Relaxed structures from a DFT study of an adatom of Te on free-standing monolayer 2H-WS2

They can include metastable forms and reference structures, such as a clean host or a free molecule. Learned potentials proposed many of the starting structures, and made any amorphous part.

A slab (S72TeW36, charge +2), relaxed in r2SCAN+rVV10:
109
Lattice="19.0199 0 0 -9.5099 16.4717 0 0 0 19" pbc="T T F"
S -0.007 1.825 6.815
S 3.174 1.833 6.775
S 6.344 1.828 6.781
S 9.506 1.826 6.781
S 12.677 1.833 6.783
S 15.845 1.824 6.784
S -1.59 4.585 6.778
S 1.591 4.577 6.774
S 4.752 4.573 6.781
S 7.924 4.578 6.779
S 11.095 4.572 6.78
S 14.257 4.572 6.78
S -3.169 7.318 6.782
S -0.004 7.314 6.786
S 3.171 7.325 6.781
S 6.342 7.318 6.779
S 9.504 7.317 6.777
S 12.677 7.324 6.78
S -4.761 10.062 6.78
S -1.586 10.069 6.782
S 1.588 10.063 6.781
S 4.75 10.064 6.781
S 7.923 10.067 6.78
S 11.096 10.061 6.78
S -6.342 12.813 6.783
S -3.168 12.808 6.782
S -0.004 12.808 6.782
S 3.17 12.815 6.783
S 6.342 12.807 6.783
S 9.504 12.806 6.781
S -7.919 15.547 6.779
S -4.762 15.555 6.787
S -1.586 15.56 6.782
S 1.589 15.554 6.783
S 4.753 15.555 6.79
S 7.918 15.555 6.784
W 12.678 0.007 8.35
W 4.761 2.739 8.345
W 11.086 2.741 8.345
W 14.264 2.742 8.347
W 1.608 2.758 8.341
W 7.925 2.752 8.344
W 17.404 2.771 8.348
W 0.007 5.478 8.349
W 3.168 5.498 8.345
W 6.334 5.487 8.343
W 9.514 5.487 8.343
W 12.677 5.496 8.344
W 15.838 5.486 8.346
W -4.751 8.231 8.344
W -1.587 8.243 8.346
W 1.58 8.231 8.346
W 4.761 8.232 8.344
W 7.925 8.24 8.343
W 11.084 8.229 8.343
W -6.342 10.986 8.345
W -3.18 10.974 8.345
W 0.007 10.975 8.345
W 3.169 10.987 8.346
W 6.333 10.975 8.345
W 9.514 10.975 8.344
W -4.749 13.72 8.347
W -1.586 13.734 8.346
W 1.578 13.721 8.347
W 4.761 13.72 8.35
W 7.922 13.727 8.347
W 11.086 13.717 8.347
W 9.517 16.431 8.349
W -3.177 16.468 8.346
W 0.006 16.467 8.346
W 3.163 0.012 8.351
W 6.336 16.469 8.358
S -0.012 1.824 9.874
S 3.173 1.839 9.916
S 6.345 1.828 9.909
S 9.505 1.828 9.909
S 12.675 1.835 9.912
S 15.842 1.831 9.92
S -1.592 4.586 9.914
S 1.594 4.574 9.915
S 4.754 4.574 9.906
S 7.925 4.579 9.907
S 11.094 4.574 9.908
S 14.254 4.575 9.911
S -3.17 7.319 9.908
S -0.003 7.316 9.909
S 3.171 7.325 9.909
S 6.343 7.318 9.907
S 9.504 7.317 9.909
S 12.676 7.324 9.907
S -4.761 10.062 9.909
S -1.586 10.069 9.909
S 1.588 10.063 9.91
S 4.751 10.062 9.909
S 7.923 10.065 9.908
S 11.096 10.06 9.907
S -6.341 12.811 9.909
S -3.167 12.807 9.909
S -0.005 12.808 9.91
S 3.168 12.813 9.912
S 6.342 12.803 9.912
S 9.504 12.801 9.912
S -7.919 15.544 9.915
S 7.922 15.548 9.922
S -4.76 15.555 9.91
S -1.586 15.56 9.91
S 1.586 15.553 9.912
S 4.748 15.552 9.915
Te -0.027 1.822 12.226

A slab (S72TeW36, charge +1, net moment 1 μB), relaxed in r2SCAN+rVV10:
109
Lattice="19.0199 0 0 -9.5099 16.4717 0 0 0 19" pbc="T T F"
S -0.007 1.836 6.778
S 3.176 1.836 6.778
S 6.342 1.829 6.785
S 9.51 1.83 6.782
S 12.679 1.83 6.782
S 15.847 1.829 6.785
S -1.587 4.578 6.781
S 1.584 4.573 6.784
S 4.756 4.578 6.781
S 7.926 4.575 6.78
S 11.094 4.573 6.779
S 14.263 4.574 6.78
S -3.171 7.32 6.779
S -0.001 7.322 6.78
S 3.17 7.322 6.78
S 6.339 7.32 6.779
S 9.508 7.318 6.778
S 12.68 7.318 6.779
S -4.755 10.064 6.782
S -1.585 10.067 6.782
S 1.584 10.067 6.782
S 4.754 10.067 6.782
S 7.923 10.064 6.781
S 11.094 10.061 6.778
S -6.331 12.804 6.778
S -3.171 12.813 6.788
S -0.002 12.813 6.785
S 3.17 12.813 6.785
S 6.34 12.813 6.788
S 9.499 12.804 6.778
S -7.926 15.557 6.815
S -4.751 15.558 6.785
S -1.583 15.558 6.785
S 1.584 15.556 6.784
S 4.752 15.558 6.785
S 7.92 15.558 6.785
W 3.196 0.024 8.349
W 9.511 0.002 8.348
W 12.677 0.002 8.348
W 18.993 0.023 8.35
W 1.584 2.738 8.347
W 4.756 2.75 8.346
W 7.926 2.746 8.346
W 11.094 2.746 8.345
W 14.263 2.746 8.346
W -1.587 2.75 8.346
W -0.002 5.493 8.344
W 3.171 5.493 8.344
W 6.341 5.491 8.343
W 9.511 5.489 8.343
W 12.678 5.489 8.343
W 15.847 5.491 8.343
W -4.755 8.234 8.343
W -1.587 8.236 8.344
W 1.584 8.235 8.344
W 4.756 8.236 8.344
W 7.924 8.234 8.343
W 11.094 8.232 8.342
W -3.17 10.979 8.347
W 0 10.982 8.346
W 3.169 10.982 8.346
W 6.338 10.979 8.347
W 9.51 10.975 8.344
W 12.678 10.975 8.344
W -1.586 13.728 8.35
W 1.584 13.726 8.348
W 4.754 13.728 8.35
W 11.094 13.684 8.341
W 6.345 -0.001 8.35
W -4.758 13.728 8.353
W 7.927 13.728 8.353
W 6.334 16.47 8.35
S -0.008 1.842 9.914
S 3.177 1.842 9.914
S 6.343 1.834 9.91
S 9.511 1.832 9.91
S 12.678 1.832 9.91
S 15.845 1.833 9.91
S -1.588 4.581 9.908
S 1.584 4.575 9.906
S 4.756 4.581 9.908
S 7.926 4.577 9.907
S 11.094 4.575 9.908
S 14.262 4.577 9.908
S -3.171 7.32 9.907
S -0.001 7.322 9.908
S 3.17 7.322 9.908
S 6.34 7.32 9.907
S 9.509 7.318 9.906
S 12.679 7.318 9.906
S -4.756 10.061 9.907
S -1.584 10.065 9.909
S 1.584 10.064 9.909
S 4.753 10.065 9.909
S 7.924 10.061 9.907
S 11.094 10.057 9.909
S -6.337 12.799 9.913
S -3.169 12.808 9.913
S 0 12.811 9.912
S 3.169 12.811 9.912
S 6.338 12.808 9.912
S 9.505 12.798 9.913
S -7.924 15.531 9.856
S -4.747 15.559 9.918
S -1.58 15.558 9.913
S 1.584 15.557 9.911
S 4.748 15.558 9.913
S 7.916 15.559 9.919
Te -7.92 15.47 12.222

A slab (S72TeW36), relaxed in r2SCAN+rVV10:
109
Lattice="19.0199 0 0 -9.5099 16.4717 0 0 0 19" pbc="T T F"
S -0.001 1.84 6.784
S 3.173 1.841 6.782
S 6.341 1.83 6.793
S 9.512 1.829 6.794
S 12.681 1.829 6.795
S 15.851 1.831 6.795
S -1.584 4.579 6.795
S 1.585 4.576 6.798
S 4.756 4.58 6.794
S 7.926 4.575 6.794
S 11.096 4.575 6.795
S 14.266 4.576 6.795
S -3.168 7.322 6.797
S 0.001 7.322 6.799
S 3.169 7.322 6.799
S 6.339 7.321 6.797
S 9.51 7.319 6.794
S 12.681 7.32 6.795
S -4.752 10.064 6.795
S -1.584 10.067 6.799
S 1.585 10.066 6.801
S 4.753 10.066 6.799
S 7.921 10.062 6.794
S 11.095 10.065 6.794
S -6.332 12.804 6.783
S -3.169 12.811 6.798
S 0.001 12.81 6.799
S 3.17 12.81 6.799
S 6.339 12.81 6.798
S 9.502 12.803 6.783
S -7.924 15.555 6.811
S -4.745 15.553 6.782
S -1.58 15.554 6.795
S 1.586 15.555 6.798
S 4.753 15.555 6.796
S 7.916 15.553 6.784
W 3.197 0.015 8.344
W 18.995 0.014 8.346
W 11.095 13.695 8.345
W 9.511 0 8.358
W 12.681 0 8.359
W -1.582 2.748 8.356
W 1.587 2.74 8.355
W 4.753 2.748 8.354
W 7.927 2.745 8.356
W 11.096 2.745 8.357
W 14.266 2.746 8.357
W -3.17 5.491 8.359
W 0 5.491 8.36
W 3.172 5.491 8.36
W 6.341 5.49 8.358
W 9.511 5.489 8.357
W 12.681 5.49 8.358
W -4.755 8.236 8.359
W -1.584 8.237 8.362
W 1.585 8.235 8.363
W 4.755 8.235 8.361
W 7.925 8.234 8.358
W 11.095 8.234 8.356
W -6.336 10.982 8.355
W -3.171 10.981 8.36
W 0 10.981 8.363
W 3.17 10.981 8.363
W 6.34 10.979 8.36
W 9.506 10.98 8.354
W -4.761 13.729 8.355
W -1.584 13.727 8.36
W 1.585 13.725 8.362
W 4.755 13.727 8.36
W 7.93 13.728 8.355
W -3.168 16.468 8.354
W 6.34 16.469 8.355
S -0.002 1.828 9.919
S 3.175 1.828 9.919
S 6.34 1.829 9.916
S 9.511 1.83 9.92
S 12.681 1.831 9.921
S 15.852 1.83 9.918
S -1.585 4.575 9.921
S 1.586 4.57 9.92
S 4.757 4.574 9.921
S 7.926 4.574 9.92
S 11.096 4.575 9.92
S 14.265 4.575 9.921
S -3.171 7.321 9.923
S 0 7.32 9.925
S 3.17 7.319 9.925
S 6.341 7.319 9.922
S 9.511 7.319 9.92
S 12.679 7.32 9.92
S -4.756 10.066 9.921
S -1.587 10.067 9.925
S 1.585 10.066 9.926
S 4.756 10.066 9.925
S 7.926 10.064 9.921
S 11.095 10.066 9.917
S -6.344 12.809 9.919
S -3.175 12.815 9.92
S -0.001 12.812 9.925
S 3.171 12.812 9.925
S 6.344 12.813 9.92
S 9.514 12.808 9.918
S -7.923 15.555 9.88
S -4.755 15.561 9.919
S -1.585 15.558 9.921
S 1.586 15.557 9.923
S 4.756 15.557 9.921
S 7.925 15.559 9.919
Te -7.92 15.559 12.218

A slab (S72TeW36, charge +1, net moment 1 μB), relaxed in HSE06:
109
Lattice="18.9535 0 0 -9.4768 16.4142 0 0 0 19" pbc="T T F"
S -0.008 1.822 6.787
S 3.161 1.831 6.777
S 6.319 1.823 6.778
S 9.477 1.823 6.775
S 12.636 1.824 6.777
S 15.794 1.823 6.785
S -1.583 4.559 6.78
S 1.576 4.556 6.781
S 4.739 4.561 6.774
S 7.898 4.559 6.772
S 11.057 4.558 6.773
S 14.214 4.558 6.776
S -3.16 7.294 6.776
S -0.003 7.294 6.776
S 3.157 7.295 6.773
S 6.317 7.295 6.771
S 9.477 7.293 6.772
S 12.635 7.293 6.774
S -4.74 10.029 6.779
S -1.582 10.031 6.777
S 1.577 10.031 6.774
S 4.737 10.032 6.773
S 7.895 10.028 6.774
S 11.057 10.029 6.777
S -6.315 12.76 6.782
S -3.162 12.768 6.784
S -0.003 12.768 6.778
S 3.158 12.768 6.776
S 6.318 12.77 6.782
S 9.47 12.759 6.777
S -7.902 15.504 6.821
S -4.733 15.502 6.783
S -1.579 15.503 6.78
S 1.579 15.503 6.777
S 4.736 15.504 6.781
S 7.894 15.508 6.788
W 3.189 0.024 8.344
W 6.324 0.002 8.342
W 9.478 0.001 8.336
W 12.633 0.001 8.337
W -1.583 2.742 8.345
W 1.579 2.733 8.344
W 4.741 2.741 8.337
W 7.899 2.737 8.334
W 11.055 2.736 8.334
W 14.212 2.737 8.339
W -0.003 5.472 8.337
W 3.159 5.474 8.334
W 6.319 5.472 8.331
W 9.477 5.47 8.331
W 12.634 5.47 8.333
W 15.791 5.472 8.336
W -1.581 8.207 8.335
W 1.578 8.207 8.333
W 4.737 8.207 8.331
W 7.896 8.204 8.331
W 11.055 8.203 8.333
W 14.214 8.204 8.335
W -3.16 10.941 8.339
W -0.001 10.943 8.335
W 3.158 10.943 8.333
W 6.315 10.94 8.334
W 9.473 10.936 8.337
W 12.636 10.935 8.341
W 11.05 13.638 8.343
W -4.741 13.679 8.347
W -1.58 13.679 8.34
W 1.578 13.679 8.336
W 4.735 13.679 8.338
W 7.899 13.678 8.344
W 6.31 16.412 8.346
W 18.924 0.017 8.358
S -7.873 15.486 9.848
S -0.007 1.842 9.91
S 3.168 1.841 9.902
S 6.324 1.83 9.896
S 9.478 1.826 9.893
S 12.631 1.825 9.896
S 15.786 1.828 9.901
S -1.584 4.569 9.899
S 1.58 4.565 9.895
S 4.741 4.567 9.892
S 7.898 4.562 9.89
S 11.054 4.56 9.892
S 14.211 4.561 9.895
S -3.16 7.295 9.894
S 0 7.297 9.893
S 3.159 7.297 9.891
S 6.317 7.295 9.889
S 9.475 7.292 9.89
S 12.633 7.292 9.893
S -4.737 10.023 9.897
S -1.579 10.029 9.895
S 1.579 10.03 9.892
S 4.736 10.028 9.891
S 7.892 10.023 9.892
S 11.053 10.02 9.896
S 9.466 12.748 9.902
S -6.312 12.752 9.905
S -3.155 12.763 9.9
S 0.001 12.765 9.895
S 3.156 12.764 9.894
S 6.313 12.762 9.896
S -4.724 15.503 9.906
S -1.573 15.503 9.898
S 1.578 15.502 9.895
S 4.727 15.5 9.899
S 7.877 15.498 9.91
Te -7.767 15.423 12.229

A slab (S72TeW36), relaxed in HSE06:
109
Lattice="18.9535 0 0 -9.4768 16.4142 0 0 0 19" pbc="T T F"
S -0.001 1.832 6.782
S 3.161 1.832 6.781
S 6.318 1.823 6.788
S 9.477 1.823 6.788
S 12.636 1.823 6.788
S 15.795 1.823 6.789
S -1.579 4.562 6.789
S 1.58 4.559 6.792
S 4.739 4.563 6.788
S 7.897 4.56 6.788
S 11.056 4.559 6.787
S 14.216 4.56 6.788
S -3.158 7.296 6.789
S 0.001 7.296 6.791
S 3.158 7.296 6.791
S 6.317 7.296 6.789
S 9.476 7.295 6.788
S 12.636 7.295 6.787
S -4.736 10.029 6.788
S -1.579 10.031 6.79
S 1.58 10.031 6.792
S 4.738 10.031 6.791
S 7.895 10.029 6.788
S 11.056 10.031 6.788
S -6.311 12.761 6.781
S -3.159 12.767 6.791
S 0 12.766 6.791
S 3.159 12.766 6.791
S 6.318 12.767 6.792
S 9.471 12.761 6.781
S -7.897 15.502 6.81
S -4.73 15.5 6.781
S -1.576 15.501 6.788
S 1.58 15.501 6.789
S 4.736 15.501 6.789
S 7.89 15.5 6.781
W 3.183 0.014 8.341
W 9.478 0 8.347
W 12.635 0 8.347
W 18.93 0.013 8.341
W -1.577 2.738 8.346
W 1.58 2.731 8.347
W 4.737 2.739 8.345
W 7.898 2.736 8.345
W 11.056 2.736 8.346
W 14.215 2.736 8.346
W -3.159 5.472 8.347
W -0.001 5.472 8.348
W 3.16 5.472 8.349
W 6.319 5.471 8.347
W 9.477 5.471 8.346
W 12.636 5.471 8.346
W -4.738 8.206 8.346
W -1.579 8.207 8.349
W 1.58 8.207 8.349
W 4.738 8.207 8.349
W 7.897 8.206 8.347
W 11.056 8.207 8.345
W -6.314 10.943 8.345
W -3.159 10.942 8.348
W 0 10.943 8.349
W 3.159 10.943 8.349
W 6.318 10.942 8.348
W 9.473 10.943 8.345
W -4.742 13.681 8.346
W -1.578 13.679 8.348
W 1.58 13.678 8.349
W 4.738 13.679 8.348
W 7.901 13.681 8.347
W 11.057 13.651 8.341
W -3.157 16.411 8.345
W 6.317 16.411 8.346
S -0.003 1.824 9.907
S 3.163 1.824 9.906
S 6.318 1.824 9.903
S 9.477 1.824 9.904
S 12.636 1.825 9.904
S 15.795 1.824 9.903
S -1.58 4.56 9.906
S 1.58 4.557 9.905
S 4.74 4.56 9.905
S 7.898 4.559 9.904
S 11.056 4.559 9.904
S 14.215 4.559 9.904
S -3.16 7.295 9.905
S 0 7.295 9.907
S 3.159 7.295 9.907
S 6.319 7.295 9.906
S 9.478 7.295 9.904
S 12.635 7.295 9.904
S -4.738 10.029 9.905
S -1.58 10.031 9.907
S 1.579 10.031 9.907
S 4.739 10.031 9.907
S 7.897 10.029 9.905
S 11.056 10.031 9.903
S -6.319 12.763 9.906
S -3.161 12.768 9.905
S 0 12.767 9.907
S 3.159 12.767 9.907
S 6.32 12.768 9.905
S 9.479 12.763 9.906
S -7.896 15.502 9.875
S -4.736 15.505 9.906
S -1.578 15.503 9.905
S 1.58 15.503 9.906
S 4.737 15.503 9.906
S 7.896 15.505 9.907
Te -7.896 15.503 12.219

A slab (S72TeW36, charge +2), relaxed in HSE06:
109
Lattice="18.9535 0 0 -9.4768 16.4142 0 0 0 19" pbc="T T F"
S -0.008 1.822 6.783
S 3.163 1.835 6.78
S 6.325 1.821 6.78
S 9.478 1.821 6.782
S 12.637 1.827 6.782
S 15.797 1.822 6.788
S -1.582 4.563 6.784
S 1.581 4.554 6.788
S 4.737 4.558 6.782
S 7.9 4.562 6.779
S 11.062 4.556 6.778
S 14.213 4.557 6.782
S -3.155 7.293 6.783
S -0.005 7.293 6.783
S 3.158 7.3 6.78
S 6.322 7.293 6.778
S 9.475 7.291 6.779
S 12.638 7.296 6.782
S -4.742 10.029 6.786
S -1.582 10.036 6.787
S 1.581 10.03 6.783
S 4.734 10.029 6.78
S 7.898 10.033 6.782
S 11.062 10.025 6.78
S -6.311 12.769 6.792
S -3.159 12.766 6.795
S -0.006 12.766 6.787
S 3.158 12.772 6.783
S 6.323 12.768 6.788
S 9.468 12.757 6.78
S -7.892 15.499 6.823
S -4.737 15.496 6.793
S -1.579 15.506 6.787
S 1.583 15.5 6.783
S 4.734 15.502 6.784
S 7.895 15.51 6.783
W 6.32 0.002 8.346
W 12.635 0.005 8.343
W 18.932 0.013 8.349
W -1.577 2.744 8.347
W 1.575 2.724 8.349
W 4.748 2.732 8.343
W 7.9 2.74 8.34
W 11.055 2.735 8.341
W 14.218 2.734 8.344
W 0.001 5.469 8.344
W 3.16 5.48 8.341
W 6.316 5.47 8.339
W 9.484 5.467 8.339
W 12.635 5.473 8.341
W 15.789 5.469 8.343
W -4.734 8.203 8.344
W -1.58 8.211 8.344
W 1.575 8.204 8.342
W 4.745 8.203 8.339
W 7.897 8.209 8.339
W 11.054 8.203 8.34
W 0.004 10.94 8.345
W 3.159 10.948 8.342
W 6.31 10.937 8.342
W 9.485 10.936 8.343
W 12.635 10.94 8.346
W 1.576 13.677 8.345
W 4.741 13.678 8.344
W 7.905 13.688 8.349
W 0.005 16.412 8.344
W 6.311 16.408 8.347
W 3.186 0.032 8.35
W -3.164 10.941 8.35
W 11.042 13.638 8.35
W -4.735 13.677 8.363
W -1.58 13.684 8.35
S -0.008 1.826 9.913
S 3.167 1.841 9.912
S 6.329 1.827 9.906
S 9.477 1.824 9.901
S 12.634 1.828 9.903
S 15.794 1.824 9.903
S -1.582 4.567 9.905
S 1.584 4.558 9.902
S 4.739 4.561 9.899
S 7.9 4.564 9.899
S 11.06 4.557 9.902
S 14.211 4.558 9.903
S -3.156 7.292 9.904
S -0.003 7.294 9.903
S 3.16 7.301 9.901
S 6.322 7.292 9.9
S 9.474 7.29 9.899
S 12.636 7.295 9.901
S -4.743 10.023 9.907
S -1.578 10.032 9.906
S 1.584 10.028 9.903
S 4.734 10.027 9.901
S 7.896 10.029 9.899
S 11.059 10.02 9.906
S -6.317 12.758 9.919
S -3.15 12.761 9.915
S -0.001 12.764 9.906
S 3.159 12.769 9.904
S 6.321 12.763 9.902
S 9.465 12.751 9.912
S -7.871 15.486 9.878
S -4.731 15.506 9.919
S -1.575 15.51 9.907
S 1.583 15.501 9.904
S 4.73 15.5 9.905
S 7.891 15.508 9.913
Te -7.773 15.427 12.222

A slab (S72TeW36, charge -1, net moment 1 μB), relaxed in r2SCAN+rVV10:
109
Lattice="19.0199 0 0 -9.5099 16.4717 0 0 0 19" pbc="T T F"
S 0 1.826 6.704
S 3.171 1.831 6.71
S 6.34 1.829 6.712
S 9.511 1.828 6.711
S 12.681 1.83 6.709
S 15.852 1.827 6.703
S -1.585 4.572 6.713
S 1.584 4.575 6.711
S 4.754 4.576 6.711
S 7.925 4.574 6.711
S 11.096 4.575 6.711
S 14.267 4.576 6.71
S -3.168 7.321 6.714
S 0 7.321 6.715
S 3.168 7.322 6.712
S 6.339 7.321 6.71
S 9.511 7.32 6.71
S 12.682 7.322 6.712
S -4.754 10.067 6.714
S -1.584 10.067 6.716
S 1.585 10.067 6.714
S 4.754 10.068 6.71
S 7.925 10.065 6.707
S 11.097 10.067 6.709
S -6.343 12.814 6.712
S -3.17 12.812 6.715
S 0.001 12.811 6.715
S 3.174 12.814 6.713
S 6.343 12.814 6.702
S 9.509 12.813 6.702
S -7.928 15.557 6.704
S -4.755 15.556 6.711
S -1.584 15.555 6.713
S 1.586 15.555 6.711
S 4.76 15.558 6.703
S 7.925 15.556 6.664
W 3.169 0.002 8.271
W 6.34 -0.001 8.275
W 9.512 -0.001 8.275
W 12.683 0.001 8.27
W 1.586 2.743 8.27
W 4.755 2.745 8.273
W 7.926 2.744 8.274
W 11.097 2.744 8.272
W 14.266 2.744 8.27
W 17.436 2.736 8.271
W -3.169 5.489 8.275
W 0 5.488 8.275
W 3.169 5.491 8.274
W 6.34 5.491 8.273
W 9.511 5.49 8.273
W 12.682 5.49 8.273
W -4.754 8.236 8.276
W -1.584 8.236 8.277
W 1.585 8.237 8.276
W 4.755 8.237 8.273
W 7.925 8.237 8.27
W 11.095 8.237 8.273
W -6.341 10.983 8.274
W -3.17 10.982 8.278
W 0.002 10.982 8.278
W 3.172 10.984 8.274
W 6.342 10.982 8.268
W 9.508 10.981 8.268
W -4.758 13.727 8.275
W -1.584 13.726 8.277
W 1.588 13.727 8.275
W 4.765 13.732 8.27
W 11.088 13.731 8.27
W 7.926 13.751 8.259
W 6.363 16.459 8.259
W 9.487 16.457 8.26
S -0.002 1.816 9.836
S 3.168 1.829 9.834
S 6.339 1.83 9.837
S 9.513 1.83 9.836
S 12.684 1.829 9.833
S 15.853 1.817 9.835
S -1.585 4.566 9.835
S 1.584 4.571 9.837
S 4.755 4.575 9.836
S 7.925 4.575 9.835
S 11.096 4.574 9.836
S 14.267 4.571 9.836
S -3.17 7.319 9.839
S 0.001 7.319 9.839
S 3.171 7.321 9.837
S 6.341 7.322 9.835
S 9.509 7.322 9.835
S 12.679 7.321 9.836
S -4.757 10.068 9.838
S -1.584 10.067 9.84
S 1.588 10.068 9.839
S 4.759 10.07 9.835
S 7.925 10.069 9.832
S 11.092 10.07 9.835
S -6.348 12.816 9.835
S -3.172 12.813 9.839
S 0.003 12.813 9.839
S 3.18 12.817 9.835
S 6.352 12.819 9.834
S 9.5 12.818 9.835
S -7.937 15.561 9.837
S -4.76 15.558 9.837
S -1.584 15.557 9.838
S 1.591 15.558 9.836
S 4.769 15.561 9.835
S 7.926 15.553 9.86
Te 7.914 15.534 12.336

A slab (S72TeW36, charge -2), relaxed in r2SCAN+rVV10:
109
Lattice="19.0199 0 0 -9.5099 16.4717 0 0 0 19" pbc="T T F"
S 7.928 15.556 6.571
S 0 1.805 6.688
S 3.174 1.83 6.678
S 6.342 1.828 6.677
S 9.513 1.828 6.677
S 12.681 1.83 6.678
S 15.855 1.805 6.688
S -1.583 4.559 6.682
S 1.583 4.57 6.677
S 4.756 4.575 6.677
S 7.927 4.575 6.678
S 11.099 4.575 6.677
S 14.272 4.57 6.677
S -3.167 7.317 6.68
S 0.002 7.317 6.68
S 3.171 7.321 6.678
S 6.342 7.321 6.677
S 9.513 7.321 6.677
S 12.684 7.321 6.678
S -4.755 10.067 6.68
S -1.583 10.065 6.679
S 1.59 10.067 6.68
S 4.759 10.071 6.677
S 7.927 10.064 6.677
S 11.096 10.071 6.677
S -6.351 12.818 6.682
S -3.171 12.811 6.68
S 0.005 12.811 6.68
S 3.186 12.818 6.682
S 6.362 12.825 6.688
S 9.493 12.825 6.688
S -7.945 15.566 6.688
S -4.759 15.554 6.677
S -1.583 15.554 6.678
S 1.594 15.554 6.677
S 4.78 15.566 6.688
W 3.175 0.008 8.241
W 12.68 0.009 8.241
W 1.597 2.742 8.241
W 4.757 2.744 8.239
W 7.927 2.743 8.239
W 11.098 2.744 8.239
W 14.258 2.742 8.241
W 17.437 2.729 8.246
W -3.164 5.484 8.242
W -0.001 5.484 8.242
W 3.169 5.489 8.24
W 6.342 5.49 8.239
W 9.513 5.49 8.239
W 12.686 5.489 8.24
W -4.752 8.235 8.241
W -1.583 8.235 8.241
W 1.587 8.235 8.241
W 4.756 8.239 8.24
W 7.927 8.236 8.239
W 11.099 8.239 8.24
W -6.341 10.986 8.242
W -3.168 10.98 8.241
W 0.003 10.98 8.241
W 3.176 10.986 8.242
W 6.349 10.973 8.241
W 9.506 10.973 8.241
W -4.759 13.726 8.242
W -1.583 13.725 8.241
W 1.594 13.726 8.242
W 4.771 13.733 8.246
W 11.084 13.733 8.246
W 7.927 13.823 8.246
W 6.427 16.422 8.246
W 9.428 16.422 8.246
W -3.17 16.468 8.24
W 0.005 16.468 8.24
S 0.002 1.81 9.81
S 3.174 1.83 9.804
S 6.342 1.829 9.802
S 9.513 1.829 9.802
S 12.68 1.831 9.804
S 15.853 1.81 9.81
S -1.583 4.561 9.806
S 1.585 4.57 9.806
S 4.757 4.574 9.802
S 7.927 4.575 9.8
S 11.098 4.574 9.802
S 14.27 4.57 9.806
S -3.167 7.317 9.803
S 0.002 7.317 9.803
S 3.172 7.32 9.802
S 6.343 7.32 9.802
S 9.512 7.32 9.802
S 12.683 7.32 9.802
S -4.754 10.067 9.803
S -1.582 10.065 9.803
S 1.589 10.067 9.803
S 4.76 10.07 9.806
S 7.927 10.063 9.804
S 11.095 10.07 9.806
S -6.349 12.817 9.805
S -3.17 12.811 9.803
S 0.005 12.811 9.803
S 3.184 12.817 9.805
S 6.359 12.821 9.81
S 9.496 12.821 9.81
S -7.94 15.565 9.81
S -4.758 15.556 9.806
S -1.583 15.555 9.802
S 1.593 15.556 9.806
S 4.774 15.565 9.81
S 7.927 15.555 9.922
Te 7.923 15.554 12.429

A slab (S72TeW36, charge -2), relaxed in r2SCAN+rVV10:
109
Lattice="19.0199 0 0 -9.5099 16.4717 0 0 0 19" pbc="T T F"
S 6.341 12.825 6.632
S 7.913 15.549 6.628
S 4.767 15.55 6.635
S -0.002 1.82 6.655
S 3.169 1.83 6.653
S 6.34 1.829 6.654
S 9.511 1.83 6.653
S 12.683 1.821 6.654
S 15.85 1.819 6.654
S -1.587 4.569 6.657
S 1.583 4.574 6.654
S 4.754 4.576 6.654
S 7.926 4.576 6.654
S 11.097 4.574 6.654
S 14.267 4.569 6.657
S -3.17 7.32 6.657
S 0 7.32 6.657
S 3.169 7.323 6.654
S 6.34 7.321 6.653
S 9.51 7.323 6.654
S 12.68 7.321 6.657
S -4.756 10.066 6.657
S -1.585 10.066 6.657
S 1.589 10.071 6.656
S 4.761 10.073 6.653
S 7.918 10.073 6.654
S 11.09 10.071 6.657
S -6.347 12.813 6.657
S -3.17 12.811 6.657
S 0.006 12.812 6.657
S 3.179 12.817 6.653
S 9.501 12.817 6.653
S -7.936 15.56 6.655
S -4.757 15.555 6.654
S -1.583 15.555 6.654
S 1.594 15.558 6.653
W 3.168 0.001 8.214
W 9.512 0 8.214
W 1.585 2.743 8.214
W 4.754 2.745 8.215
W 7.926 2.745 8.216
W 11.096 2.743 8.214
W 14.265 2.734 8.217
W 17.435 2.734 8.217
W -3.17 5.489 8.219
W -0.002 5.488 8.218
W 3.168 5.491 8.216
W 6.34 5.491 8.215
W 9.512 5.492 8.216
W 12.682 5.488 8.218
W -4.755 8.236 8.219
W -1.585 8.236 8.219
W 1.586 8.238 8.217
W 4.757 8.237 8.214
W 7.923 8.237 8.214
W 11.094 8.238 8.217
W -6.342 10.982 8.218
W -3.17 10.981 8.219
W 0.001 10.982 8.218
W 3.179 10.986 8.216
W 6.339 11.01 8.208
W 9.5 10.987 8.217
W -4.758 13.726 8.217
W -1.582 13.726 8.217
W 1.594 13.731 8.216
W 4.779 13.739 8.219
W 7.902 13.743 8.219
W 11.085 13.732 8.217
W 6.344 16.444 8.22
W -3.17 16.469 8.216
W 3.193 16.457 8.208
W 9.48 16.455 8.208
S -0.004 1.816 9.78
S 3.168 1.829 9.777
S 6.34 1.83 9.778
S 9.512 1.829 9.777
S 12.684 1.817 9.779
S 15.85 1.813 9.783
S -1.586 4.566 9.779
S 1.583 4.572 9.779
S 4.755 4.575 9.778
S 7.925 4.575 9.778
S 11.096 4.572 9.779
S 14.266 4.567 9.779
S -3.17 7.319 9.782
S 0.001 7.32 9.78
S 3.172 7.324 9.779
S 6.34 7.323 9.776
S 9.507 7.324 9.779
S 12.678 7.32 9.78
S -4.756 10.067 9.782
S -1.584 10.066 9.782
S 1.591 10.071 9.778
S 4.764 10.076 9.779
S 7.915 10.076 9.779
S 11.088 10.072 9.779
S -6.349 12.815 9.779
S -3.17 12.813 9.78
S 0.008 12.814 9.778
S 3.184 12.819 9.781
S 9.495 12.82 9.782
S 6.342 12.856 9.829
S 4.793 15.536 9.826
S 7.882 15.53 9.837
S -7.939 15.56 9.779
S -4.759 15.557 9.779
S -1.581 15.557 9.779
S 1.598 15.558 9.779
Te 6.409 14.655 12.372
